Relaxed crystal structures

K4PdPtTe4 (Pmmm), relaxed in r2SCAN:
{"group": "Pmmm", "cell": {"a": 10.298, "b": 7.946, "c": 3.999}, "sites": [["Pd", "1a", 0, 0, 0], ["Pt", "1h", 0.5, 0.5, 0.5], ["K", "2j", 0.2962, 0, 0.5], ["K", "2k", 0.2036, 0.5, 0], ["Te", "2n", 0, 0.2215, 0.5], ["Te", "2o", 0.5, 0.2798, 0]]}

KNaPdTe2 (Imm2), relaxed in r2SCAN:
{"group": "Imm2", "cell": {"a": 3.978, "b": 7.789, "c": 9.813}, "sites": [["Pd", "2b", 0, 0.5, 0.5], ["K", "2a", 0, 0, 0.3034], ["Na", "2a", 0, 0, 0.7199], ["Te", "4d", 0, 0.2266, 0.0017]]}

KLaPdO4 (P4/nmm), relaxed in r2SCAN:
{"group": "P4/nmm", "origin": 2, "cell": {"a": 3.969, "c": 12.985}, "sites": [["Pd", "2c", 0.25, 0.25, 0.2477], ["La", "2c", 0.25, 0.25, 0.8921], ["K", "2c", 0.25, 0.25, 0.5959], ["O", "2c", 0.25, 0.25, 0.0735], ["O", "2c", 0.25, 0.25, 0.3935], ["O", "4f", 0.75, 0.25, 0.2215]]}

K3NaPd2Te4 (Pmm2), relaxed in r2SCAN:
{"group": "Pmm2", "cell": {"a": 3.997, "b": 7.855, "c": 10.049}, "sites": [["Pd", "1c", 0.5, 0, 0], ["Pd", "1b", 0, 0.5, 0.5145], ["Te", "2g", 0, 0.2217, 0.0007], ["Te", "2h", 0.5, 0.2736, 0.5151], ["K", "1a", 0, 0, 0.3085], ["Na", "1a", 0, 0, 0.7218], ["K", "1d", 0.5, 0.5, 0.2121], ["K", "1d", 0.5, 0.5, 0.8081]]}
